Relaxed surfaces of Pd3Mo2 (C2/m)

Miller indices refer to the conventional cell with roughly a = 9.2 Å, b = 2.8 Å, c = 6.8 Å, beta = 119.5°. A slab's termination, or an adsorbate's site, needn't be the most stable one. Unless it was free, the lattice is the bulk crystal's, which may come from another functional.

A (111) slab (8 Mo and 12 Pd atoms), relaxed in r2SCAN:
20
Lattice="4.8175 0 0 2.3654 6.9502 0 0 0 21.2936" pbc="T T F"
Pd 4.062 1.325 7.207
Pd 4.061 4.076 7.22
Pd 6.502 5.541 7.226
Mo 1.635 2.766 7.431
Mo 1.635 0.069 7.516
Mo 5.745 3.911 9.353
Mo 0.945 1.136 9.51
Pd 3.38 2.578 9.52
Pd 3.306 5.31 9.514
Pd 5.74 6.762 9.508
Pd 2.575 1.17 11.78
Pd 2.501 3.903 11.773
Mo 4.936 5.345 11.784
Pd 2.507 6.669 11.786
Mo 4.954 2.57 11.941
Mo 4.246 6.412 13.777
Mo 4.246 3.715 13.863
Pd 4.197 0.94 14.068
Pd 1.821 2.405 14.074
Pd 1.82 5.156 14.087

A (111) slab with O added as an adsorbate (16 Mo, 1 O and 24 Pd atoms), relaxed in r2SCAN with the first 20 atoms held:
41
Lattice="-2.4521 6.9502 0 -9.635 0 0 0 0 21.2936" pbc="T T F"
Pd -5.573 1.325 5.957
Pd -0.756 1.325 5.957
Pd -10.392 4.076 5.97
Pd -5.574 4.076 5.97
Pd -7.951 5.541 5.976
Pd -3.133 5.541 5.976
Mo -8 2.766 6.181
Mo -3.182 2.766 6.181
Mo -8 0.069 6.266
Mo -3.182 0.069 6.266
Mo -8.707 3.911 8.103
Mo -3.89 3.911 8.103
Mo -8.69 1.136 8.26
Mo -3.872 1.136 8.26
Pd -6.255 2.578 8.27
Pd -1.437 2.578 8.27
Pd -11.146 5.31 8.264
Pd -6.329 5.31 8.264
Pd -8.713 6.762 8.258
Pd -3.895 6.762 8.258
Pd -7.053 1.151 10.511
Pd -2.242 1.168 10.518
Pd -7.143 3.903 10.53
Pd -2.305 3.89 10.515
Mo -4.699 5.345 10.523
Pd -11.926 6.657 10.529
Pd -7.144 6.655 10.534
Mo -9.467 2.532 10.65
Mo -9.558 5.313 10.581
Mo -4.687 2.559 10.662
Mo -5.408 6.441 12.504
Mo -5.411 3.726 12.576
Mo -10.321 3.664 12.668
Mo -10.242 6.534 12.654
Pd -5.429 0.994 12.799
Pd -0.609 0.965 12.81
Pd -7.851 2.38 12.802
Pd -3.012 2.394 12.81
Pd -3.063 5.15 12.757
Pd -7.741 5.181 12.867
O -9.813 5.157 13.868

A (111) slab with O added as an adsorbate (16 Mo, 1 O and 24 Pd atoms), relaxed in r2SCAN with the first 20 atoms held:
41
Lattice="-2.4521 6.9502 0 -9.635 0 0 0 0 21.2936" pbc="T T F"
Pd -5.573 1.325 5.957
Pd -0.756 1.325 5.957
Pd -10.392 4.076 5.97
Pd -5.574 4.076 5.97
Pd -7.951 5.541 5.976
Pd -3.133 5.541 5.976
Mo -8 2.766 6.181
Mo -3.182 2.766 6.181
Mo -8 0.069 6.266
Mo -3.182 0.069 6.266
Mo -8.707 3.911 8.103
Mo -3.89 3.911 8.103
Mo -8.69 1.136 8.26
Mo -3.872 1.136 8.26
Pd -6.255 2.578 8.27
Pd -1.437 2.578 8.27
Pd -11.146 5.31 8.264
Pd -6.329 5.31 8.264
Pd -8.713 6.762 8.258
Pd -3.895 6.762 8.258
Pd -7.059 1.17 10.501
Pd -2.246 1.166 10.484
Pd -7.142 3.903 10.541
Pd -2.333 3.903 10.504
Pd -11.955 6.666 10.532
Pd -7.103 6.656 10.546
Mo -4.693 2.524 10.614
Mo -4.721 5.317 10.629
Mo -9.525 5.353 10.561
Mo -9.504 2.534 10.651
Mo -10.229 6.498 12.525
Mo -10.224 3.7 12.557
Mo -5.35 3.656 12.691
Mo -5.39 6.553 12.654
Pd -5.453 0.99 12.793
Pd -0.659 0.965 12.819
Pd -7.854 2.375 12.798
Pd -3.03 2.401 12.783
Pd -2.967 5.174 12.775
Pd -7.999 5.151 12.924
O -5.982 5.224 13.823

A (111) slab with O added as an adsorbate (16 Mo, 1 O and 24 Pd atoms), relaxed in r2SCAN with the first 20 atoms held:
41
Lattice="-2.4521 6.9502 0 -9.635 0 0 0 0 21.2936" pbc="T T F"
Pd -5.573 1.325 5.957
Pd -0.756 1.325 5.957
Pd -10.392 4.076 5.97
Pd -5.574 4.076 5.97
Pd -7.951 5.541 5.976
Pd -3.133 5.541 5.976
Mo -8 2.766 6.181
Mo -3.182 2.766 6.181
Mo -8 0.069 6.266
Mo -3.182 0.069 6.266
Mo -8.707 3.911 8.103
Mo -3.89 3.911 8.103
Mo -8.69 1.136 8.26
Mo -3.872 1.136 8.26
Pd -6.255 2.578 8.27
Pd -1.437 2.578 8.27
Pd -11.146 5.31 8.264
Pd -6.329 5.31 8.264
Pd -8.713 6.762 8.258
Pd -3.895 6.762 8.258
Pd -2.238 1.123 10.542
Pd -7.055 1.173 10.507
Mo -4.666 2.475 10.546
Pd -7.18 3.893 10.488
Pd -2.318 3.916 10.522
Mo -9.516 5.364 10.538
Pd -7.073 6.644 10.545
Pd -11.941 6.701 10.528
Mo -4.73 5.248 10.604
Mo -9.509 2.579 10.7
Mo -5.362 3.834 12.455
Mo -10.209 6.489 12.513
Mo -10.242 3.795 12.61
Pd -3.037 5.265 12.742
Pd -5.436 1.02 12.784
Pd -0.616 1.049 12.834
Pd -7.837 2.463 12.783
Pd -3.043 2.48 12.784
Pd -7.835 5.208 12.783
Mo -5.495 6.737 13.019
O -5.442 6.315 14.646

A (111) slab with O2H added as an adsorbate (1 H, 16 Mo, 2 O and 24 Pd atoms), relaxed in r2SCAN with the first 20 atoms held:
43
Lattice="-2.4521 6.9502 0 -9.635 0 0 0 0 21.2936" pbc="T T F"
Pd -5.573 1.325 5.957
Pd -0.756 1.325 5.957
Pd -10.392 4.076 5.97
Pd -5.574 4.076 5.97
Pd -7.951 5.541 5.976
Pd -3.133 5.541 5.976
Mo -8 2.766 6.181
Mo -3.182 2.766 6.181
Mo -8 0.069 6.266
Mo -3.182 0.069 6.266
Mo -8.707 3.911 8.103
Mo -3.89 3.911 8.103
Mo -8.69 1.136 8.26
Mo -3.872 1.136 8.26
Pd -6.255 2.578 8.27
Pd -1.437 2.578 8.27
Pd -11.146 5.31 8.264
Pd -6.329 5.31 8.264
Pd -8.713 6.762 8.258
Pd -3.895 6.762 8.258
Pd -2.287 1.145 10.548
Pd -7.066 1.184 10.515
Pd -7.187 3.901 10.482
Pd -2.311 3.865 10.496
Mo -4.723 5.26 10.533
Pd -11.968 6.671 10.511
Pd -7.14 6.672 10.534
Mo -9.553 5.364 10.561
Mo -9.519 2.538 10.691
Mo -4.726 2.677 10.777
Mo -10.257 6.482 12.522
Mo -10.221 3.725 12.591
Mo -5.462 6.352 12.551
Pd -2.976 5.204 12.732
Pd -5.474 0.955 12.783
Pd -0.647 0.967 12.815
Pd -7.858 2.417 12.797
Pd -3.02 2.412 12.813
Pd -7.924 5.176 12.827
Mo -5.451 3.87 12.958
O -4.528 3.67 14.682
H -5.815 2.298 15.15
O -5.901 3.271 15.119

A (111) slab with O2H added as an adsorbate (1 H, 16 Mo, 2 O and 24 Pd atoms), relaxed in r2SCAN with the first 20 atoms held:
43
Lattice="-2.4521 6.9502 0 -9.635 0 0 0 0 21.2936" pbc="T T F"
Pd -5.573 1.325 5.957
Pd -0.756 1.325 5.957
Pd -10.392 4.076 5.97
Pd -5.574 4.076 5.97
Pd -7.951 5.541 5.976
Pd -3.133 5.541 5.976
Mo -8 2.766 6.181
Mo -3.182 2.766 6.181
Mo -8 0.069 6.266
Mo -3.182 0.069 6.266
Mo -8.707 3.911 8.103
Mo -3.89 3.911 8.103
Mo -8.69 1.136 8.26
Mo -3.872 1.136 8.26
Pd -6.255 2.578 8.27
Pd -1.437 2.578 8.27
Pd -11.146 5.31 8.264
Pd -6.329 5.31 8.264
Pd -8.713 6.762 8.258
Pd -3.895 6.762 8.258
Pd -2.252 1.149 10.532
Pd -7.066 1.174 10.499
Pd -7.172 3.893 10.456
Pd -2.342 3.922 10.514
Mo -9.517 5.35 10.518
Pd -7.083 6.643 10.534
Pd -11.963 6.683 10.53
Mo -4.704 2.486 10.594
Mo -9.516 2.568 10.68
Mo -4.752 5.275 10.742
Mo -10.222 6.458 12.484
Mo -5.425 3.721 12.606
Mo -10.218 3.771 12.587
Pd -5.466 0.943 12.779
Pd -0.602 1.037 12.817
Pd -7.825 2.43 12.775
Pd -3.029 2.442 12.789
Pd -7.837 5.153 12.765
Pd -2.952 5.248 12.802
Mo -5.499 6.757 12.902
O -4.585 3.501 14.379
O -5.303 6.185 14.496
H -4.584 4.321 14.901

A (111) slab with O2H added as an adsorbate (1 H, 16 Mo, 2 O and 24 Pd atoms), relaxed in r2SCAN with the first 20 atoms held:
43
Lattice="-2.4521 6.9502 0 -9.635 0 0 0 0 21.2936" pbc="T T F"
Pd -5.573 1.325 5.957
Pd -0.756 1.325 5.957
Pd -10.392 4.076 5.97
Pd -5.574 4.076 5.97
Pd -7.951 5.541 5.976
Pd -3.133 5.541 5.976
Mo -8 2.766 6.181
Mo -3.182 2.766 6.181
Mo -8 0.069 6.266
Mo -3.182 0.069 6.266
Mo -8.707 3.911 8.103
Mo -3.89 3.911 8.103
Mo -8.69 1.136 8.26
Mo -3.872 1.136 8.26
Pd -6.255 2.578 8.27
Pd -1.437 2.578 8.27
Pd -11.146 5.31 8.264
Pd -6.329 5.31 8.264
Pd -8.713 6.762 8.258
Pd -3.895 6.762 8.258
Pd -7.103 1.154 10.547
Pd -2.245 1.187 10.52
Pd -7.132 3.863 10.515
Pd -2.35 3.903 10.499
Mo -9.516 5.277 10.521
Pd -11.959 6.676 10.537
Pd -7.146 6.676 10.511
Mo -4.726 5.362 10.551
Mo -4.689 2.543 10.67
Mo -9.53 2.654 10.765
Mo -10.266 6.345 12.525
Mo -5.432 6.468 12.515
Mo -5.386 3.717 12.582
Pd -0.652 0.947 12.792
Pd -5.46 0.961 12.812
Pd -7.833 2.414 12.824
Pd -3.031 2.412 12.813
Pd -7.781 5.203 12.751
Pd -3.098 5.169 12.839
Mo -10.291 3.818 12.883
O -9.812 3.572 14.723
O -8.78 2.604 15.129
H -8.247 3.167 15.712

A (111) slab (16 Mo and 24 Pd atoms), relaxed in r2SCAN with the first 20 atoms held:
40
Lattice="-2.4521 6.9502 0 -9.635 0 0 0 0 21.2936" pbc="T T F"
Pd -5.573 1.325 5.957
Pd -0.756 1.325 5.957
Pd -10.392 4.076 5.97
Pd -5.574 4.076 5.97
Pd -7.951 5.541 5.976
Pd -3.133 5.541 5.976
Mo -8 2.766 6.181
Mo -3.182 2.766 6.181
Mo -8 0.069 6.266
Mo -3.182 0.069 6.266
Mo -8.707 3.911 8.103
Mo -3.89 3.911 8.103
Mo -8.69 1.136 8.26
Mo -3.872 1.136 8.26
Pd -6.255 2.578 8.27
Pd -1.437 2.578 8.27
Pd -11.146 5.31 8.264
Pd -6.329 5.31 8.264
Pd -8.713 6.762 8.258
Pd -3.895 6.762 8.258
Pd -7.062 1.167 10.53
Pd -2.245 1.166 10.531
Pd -7.139 3.899 10.522
Pd -2.319 3.898 10.522
Mo -9.517 5.34 10.536
Mo -4.699 5.337 10.53
Pd -11.948 6.667 10.537
Pd -7.13 6.668 10.537
Mo -9.5 2.566 10.693
Mo -4.683 2.571 10.692
Mo -10.207 6.407 12.529
Mo -5.389 6.398 12.527
Mo -10.21 3.709 12.614
Mo -5.393 3.713 12.615
Pd -5.439 0.941 12.818
Pd -0.621 0.939 12.82
Pd -7.816 2.399 12.827
Pd -2.999 2.398 12.826
Pd -7.818 5.158 12.831
Pd -2.997 5.157 12.829
